Relaxed crystal structures

CaAl2Si2O8 (P-3c1), relaxed in r2SCAN:
{"group": "P-3c1", "cell": {"a": 5.111, "c": 14.725}, "sites": [["Ca", "2b", 0, 0, 0], ["Al", "4d", "1/3", "2/3", 0.1409], ["Si", "4d", "1/3", "2/3", 0.3641], ["O", "4d", "1/3", "2/3", 0.2565], ["O", "12g", 0.0135, 0.3908, 0.4034]]}

CaRe2O8 (P213), relaxed in r2SCAN:
{"group": "P2_13", "cell": {"a": 9.634}, "sites": [["Ca", "4a", 0.0004, 0.0004, 0.0004], ["Re", "4a", 0.322, 0.322, 0.322], ["Re", "4a", 0.6097, 0.6097, 0.6097], ["O", "12b", 0.2148, 0.4121, 0.4349], ["O", "12b", 0.7825, 0.5697, 0.5799], ["O", "4a", 0.5075, 0.5075, 0.5075], ["O", "4a", 0.2197, 0.2197, 0.2197]]}

Ca2WRe2O12 (C2/c), relaxed in r2SCAN:
{"group": "C2/c", "cell": {"a": 7.619, "b": 11.511, "c": 11.748, "beta": 109.02}, "sites": [["Ca", "8f", 0.3223, 0.371, 0.4138], ["W", "4e", 0, 0.1148, 0.25], ["Re", "8f", 0.1663, 0.3697, 0.0812], ["O", "8f", 0.1625, 0.0243, 0.215], ["O", "8f", 0.1197, 0.2007, 0.3812], ["O", "8f", 0.2713, 0.2907, 0.2102], ["O", "8f", 0.331, 0.4547, 0.0446], ["O", "8f", 0.0623, 0.2775, 0.9621], ["O", "8f", 0.9903, 0.4492, 0.1062]]}

Ca2Pb3Si3O11 (P-6), relaxed in r2SCAN:
{"group": "P-6", "cell": {"a": 9.927, "c": 10.178}, "sites": [["Ca", "2h", "1/3", "2/3", 0.3395], ["Ca", "2i", "2/3", "1/3", 0.3242], ["Ca", "1c", "1/3", "2/3", 0], ["Ca", "1e", "2/3", "1/3", 0], ["Pb", "3k", 0.2696, 0.0178, 0.5], ["Pb", "6l", 0.7261, 0.9964, 0.1779], ["Si", "3k", 0.4131, 0.3874, 0.5], ["Si", "6l", 0.5925, 0.6177, 0.1504], ["O", "3k", 0.3548, 0.5104, 0.5], ["O", "3k", 0.6039, 0.4714, 0.5], ["O", "6l", 0.3526, 0.2656, 0.3756], ["O", "6l", 0.6405, 0.4871, 0.159], ["O", "6l", 0.403, 0.5398, 0.1686], ["O", "6l", 0.6819, 0.7599, 0.2545], ["O", "3j", 0.6254, 0.699, 0]]}

Sr7Ca4W2Re2O24 (I41/a), relaxed in r2SCAN:
{"group": "I4_1/a", "origin": 2, "cell": {"a": 11.424, "c": 16.432}, "sites": [["Sr", "4a", 0, 0.25, 0.125], ["Sr", "8e", 0, 0.25, 0.3742], ["Sr", "16f", 0.2898, 1.0115, 0.3621], ["Ca", "16f", 0.2077, 0.2331, 0.5484], ["Re", "8c", 0, 0, 0], ["W", "8d", 0, 0, 0.5], ["O", "16f", 0.8936, 0.1298, 0.4804], ["O", "16f", 0.086, 0.0835, 0.5829], ["O", "16f", 0.0977, 0.0639, 0.4174], ["O", "16f", 0.1131, 0.119, -0.0207], ["O", "16f", 0.878, 0.1084, -0.0059], ["O", "16f", 1.0116, 1.0303, 0.112]]}

Ca3Pb2Si3O11 (P3), relaxed in r2SCAN:
{"group": "P3", "cell": {"a": 9.777, "c": 10.055}, "sites": [["Ca", "1b", "1/3", "2/3", 0.3378], ["Ca", "1b", "1/3", "2/3", 0.6617], ["Ca", "1c", "2/3", "1/3", 0.333], ["Ca", "1c", "2/3", "1/3", 0.6734], ["Ca", "1b", "1/3", "2/3", 0.9998], ["Ca", "1c", "2/3", "1/3", 0.0021], ["Ca", "3d", 0.2793, 0.9969, 0.5015], ["Pb", "3d", 0.7352, 0.0029, 0.175], ["Pb", "3d", 0.7411, 0.0003, 0.8227], ["Si", "3d", 0.3837, 0.3619, 0.5006], ["Si", "3d", 0.5953, 0.6207, 0.1535], ["Si", "3d", 0.595, 0.6185, 0.8476], ["O", "3d", 0.306, 0.4748, 0.4983], ["O", "3d", 0.5754, 0.4574, 0.5114], ["O", "3d", 0.337, 0.242, 0.3735], ["O", "3d", 0.3063, 0.2277, 0.6179], ["O", "3d", 0.6476, 0.4911, 0.1621], ["O", "3d", 0.6553, 0.495, 0.841], ["O", "3d", 0.4028, 0.5379, 0.1706], ["O", "3d", 0.4024, 0.5333, 0.8295], ["O", "3d", 0.6832, 0.7624, 0.2616], ["O", "3d", 0.6797, 0.7588, 0.7382], ["O", "3d", 0.6272, 0.7024, 0]]}

Ca2CrRe2O12 (Pbcn), relaxed in r2SCAN:
{"group": "Pbcn", "cell": {"a": 13.857, "b": 9.928, "c": 10.068}, "sites": [["Ca", "8d", 0.3907, 0.2277, 0.4688], ["Cr", "4c", 0, 0.4859, 0.25], ["Re", "8d", 0.3542, 0.411, 0.1319], ["O", "8d", 0.3335, 0.3784, 0.2979], ["O", "8d", 0.464, 0.3442, 0.0851], ["O", "8d", 0.3574, 0.583, 0.108], ["O", "8d", 0.2637, 0.3417, 0.036], ["O", "8d", 0.0372, 0.3913, 0.1275], ["O", "8d", 0.0892, 0.5822, 0.2999]]}

Ca2CrRe2O12 (Pba2), relaxed in r2SCAN:
{"group": "Pba2", "cell": {"a": 10.376, "b": 10.234, "c": 10.717}, "sites": [["Ca", "4c", 0.192, 0.487, 0.733], ["Ca", "4c", 0.496, 0.3104, 0.2821], ["Cr", "4c", 0.2118, 0.4883, 0.3713], ["Re", "4c", 0.0108, 0.2063, 0.658], ["Re", "4c", 0.2452, 0.2343, 0.008], ["O", "4c", 0.2065, 0.465, 0.5245], ["O", "4c", 0.4855, 0.3162, 0.5025], ["O", "4c", 0.1351, -0.0008, 0.3255], ["O", "4c", 0.4867, 0.1306, 0.697], ["O", "4c", 0.1687, 0.1682, 0.6932], ["O", "4c", 0.146, 0.3629, 0.3024], ["O", "4c", 0.4043, 0.3901, 0.741], ["O", "4c", 0.3611, 0.1229, 0.3331], ["O", "4c", 0.1292, 0.162, 0.0992], ["O", "4c", 0.3178, 0.1165, 0.9163], ["O", "4c", 0.3602, 0.3092, 0.099], ["O", "4c", 0.1721, 0.3462, 0.9094]]}

Ca2CrRe2O12 (P21), relaxed in r2SCAN:
{"group": "P2_1", "cell": {"a": 7.276, "b": 7.392, "c": 10.69, "beta": 88.72}, "sites": [["Ca", "2a", 0.946, 0.31, 0.7236], ["Ca", "2a", 0.577, 0.6863, 0.7291], ["Cr", "2a", 0.9521, 0.2817, 0.3576], ["Re", "2a", 0.5415, 0.7016, 0.3507], ["Re", "2a", 0.7523, -0.0015, -0.0011], ["O", "2a", 0.9621, 0.2934, 0.5099], ["O", "2a", 0.1046, 0.1277, 0.3056], ["O", "2a", 0.7446, 0.2204, 0.318], ["O", "2a", 0.0059, 0.4781, 0.2979], ["O", "2a", 0.5909, 0.6951, 0.5067], ["O", "2a", 0.3792, 0.8694, 0.3242], ["O", "2a", 0.7359, 0.754, 0.2639], ["O", "2a", 0.4509, 0.4987, 0.3039], ["O", "2a", 0.5698, 0.0394, 0.101], ["O", "2a", 0.9487, 0.9598, 0.0818], ["O", "2a", 0.7015, 0.8091, 0.9123], ["O", "2a", 0.7809, 0.1821, 0.9001]]}
